Relaxed crystal structures

PrTi2Ir2 (I4/mmm), relaxed in r2SCAN:
{"group": "I4/mmm", "cell": {"a": 4.29, "c": 10.761}, "sites": [["Pr", "2a", 0, 0, 0], ["Ti", "4d", 0, 0.5, 0.25], ["Ir", "4e", 0, 0, 0.3771]]}

Ti2VMo2 (I4mm), relaxed in r2SCAN:
{"group": "I4mm", "cell": {"a": 3.163, "c": 15.518}, "sites": [["V", "2a", 0, 0, 0], ["Ti", "2a", 0, 0, 0.612], ["Mo", "2a", 0, 0, 0.2071], ["Ti", "2a", 0, 0, 0.8082], ["Mo", "2a", 0, 0, 0.4167]]}
